Relaxed crystal structures

Pt2As (P-62m), relaxed in r2SCAN:
{"group": "P-62m", "cell": {"a": 7.001, "c": 3.442}, "sites": [["Pt", "3f", 0.3534, 0, 0], ["Pt", "3g", 0.6883, 0, 0.5], ["As", "1a", 0, 0, 0], ["As", "2d", "1/3", "2/3", 0.5]]}

PtPbBi (P-62m), relaxed in r2SCAN:
{"group": "P-62m", "cell": {"a": 7.648, "c": 4.362}, "sites": [["Pb", "3f", 0.3989, 0, 0], ["Bi", "3g", 0.735, 0, 0.5], ["Pt", "1a", 0, 0, 0], ["Pt", "2d", "1/3", "2/3", 0.5]]}

Pt6Pb2Si (P-62m), relaxed in r2SCAN:
{"group": "P-62m", "cell": {"a": 7.04, "c": 3.685}, "sites": [["Pt", "3f", 0.3496, 0, 0], ["Pt", "3g", 0.7602, 0, 0.5], ["Si", "1a", 0, 0, 0], ["Pb", "2d", "1/3", "2/3", 0.5]]}

Pt6Cu2B (P-62m), relaxed in r2SCAN:
{"group": "P-62m", "cell": {"a": 7.153, "c": 2.758}, "sites": [["Pt", "3f", 0.4029, 0, 0], ["Pt", "3g", 0.7607, 0, 0.5], ["B", "1a", 0, 0, 0], ["Cu", "2d", "1/3", "2/3", 0.5]]}

PtHgCd (P-62m), relaxed in r2SCAN:
{"group": "P-62m", "cell": {"a": 8.015, "c": 3.022}, "sites": [["Cd", "3f", 0.3782, 0, 0], ["Hg", "3g", 0.704, 0, 0.5], ["Pt", "1a", 0, 0, 0], ["Pt", "2d", "1/3", "2/3", 0.5]]}

PtHg2 (P-62m), relaxed in LDA:
{"group": "P-62m", "cell": {"a": 7.948, "c": 2.963}, "sites": [["Hg", "3f", 0.3799, 0, 0], ["Hg", "3g", 0.7065, 0, 0.5], ["Pt", "1a", 0, 0, 0], ["Pt", "2d", "1/3", "2/3", 0.5]]}

Pt3Cu2Au3B (P-62m), relaxed in r2SCAN:
{"group": "P-62m", "cell": {"a": 7.188, "c": 2.868}, "sites": [["Au", "3f", 0.4142, 0, 0], ["Pt", "3g", 0.7679, 0, 0.5], ["B", "1a", 0, 0, 0], ["Cu", "2d", "1/3", "2/3", 0.5]]}

Pt3Ag2Au3B (P-62m), relaxed in r2SCAN:
{"group": "P-62m", "cell": {"a": 7.537, "c": 2.867}, "sites": [["Au", "3f", 0.39, 0, 0], ["Pt", "3g", 0.7765, 0, 0.5], ["B", "1a", 0, 0, 0], ["Ag", "2d", "1/3", "2/3", 0.5]]}

PtHgTl (P-62m), relaxed in LDA:
{"group": "P-62m", "cell": {"a": 7.362, "c": 3.848}, "sites": [["Tl", "3f", 0.4024, 0, 0], ["Hg", "3g", 0.7361, 0, 0.5], ["Pt", "1a", 0, 0, 0], ["Pt", "2d", "1/3", "2/3", 0.5]]}

RhPtAs (P-62m), relaxed in r2SCAN:
{"group": "P-62m", "cell": {"a": 6.534, "c": 3.658}, "sites": [["Pt", "3f", 0.3848, 0, 0], ["Rh", "3g", 0.7253, 0, 0.5], ["As", "1a", 0, 0, 0], ["As", "2d", "1/3", "2/3", 0.5]]}

RhPtAs (P-62m), relaxed in r2SCAN:
{"group": "P-62m", "cell": {"a": 6.72, "c": 3.527}, "sites": [["Rh", "3f", 0.3613, 0, 0], ["Pt", "3g", 0.704, 0, 0.5], ["As", "1a", 0, 0, 0], ["As", "2d", "1/3", "2/3", 0.5]]}

Pd3Pt3Pb2Si (P-62m), relaxed in r2SCAN:
{"group": "P-62m", "cell": {"a": 7.061, "c": 3.582}, "sites": [["Pd", "3f", 0.3694, 0, 0], ["Pt", "3g", 0.763, 0, 0.5], ["Si", "1a", 0, 0, 0], ["Pb", "2d", "1/3", "2/3", 0.5]]}

Pd3Pt3SiBi2 (P-62m), relaxed in LDA:
{"group": "P-62m", "cell": {"a": 7.028, "c": 3.579}, "sites": [["Pd", "3f", 0.3577, 0, 0], ["Pt", "3g", 0.7643, 0, 0.5], ["Si", "1a", 0, 0, 0], ["Bi", "2d", "1/3", "2/3", 0.5]]}

Pd3Pt3BBi2 (P-62m), relaxed in r2SCAN:
{"group": "P-62m", "cell": {"a": 7.221, "c": 3.319}, "sites": [["Pd", "3f", 0.3699, 0, 0], ["Pt", "3g", 0.7788, 0, 0.5], ["B", "1a", 0, 0, 0], ["Bi", "2d", "1/3", "2/3", 0.5]]}

Pd3Pt3BeSb2 (P-62m), relaxed in LDA:
{"group": "P-62m", "cell": {"a": 6.711, "c": 3.52}, "sites": [["Pd", "3f", 0.3769, 0, 0], ["Pt", "3g", 0.7599, 0, 0.5], ["Be", "1a", 0, 0, 0], ["Sb", "2d", "1/3", "2/3", 0.5]]}

Pd3Pt3SiSb2 (P-62m), relaxed in r2SCAN:
{"group": "P-62m", "cell": {"a": 6.835, "c": 3.727}, "sites": [["Pd", "3f", 0.3767, 0, 0], ["Pt", "3g", 0.757, 0, 0.5], ["Si", "1a", 0, 0, 0], ["Sb", "2d", "1/3", "2/3", 0.5]]}

Pd3Pt3GeSb2 (P-62m), relaxed in r2SCAN:
{"group": "P-62m", "cell": {"a": 6.836, "c": 3.798}, "sites": [["Pd", "3f", 0.3899, 0, 0], ["Pt", "3g", 0.7508, 0, 0.5], ["Ge", "1a", 0, 0, 0], ["Sb", "2d", "1/3", "2/3", 0.5]]}

Pd3Pt3GeSb2 (P-62m), relaxed in LDA:
{"group": "P-62m", "cell": {"a": 6.799, "c": 3.671}, "sites": [["Pd", "3f", 0.3877, 0, 0], ["Pt", "3g", 0.7484, 0, 0.5], ["Ge", "1a", 0, 0, 0], ["Sb", "2d", "1/3", "2/3", 0.5]]}

Pd3Pt3BeTe2 (P-62m), relaxed in r2SCAN:
{"group": "P-62m", "cell": {"a": 6.805, "c": 3.718}, "sites": [["Pd", "3f", 0.3642, 0, 0], ["Pt", "3g", 0.765, 0, 0.5], ["Be", "1a", 0, 0, 0], ["Te", "2d", "1/3", "2/3", 0.5]]}
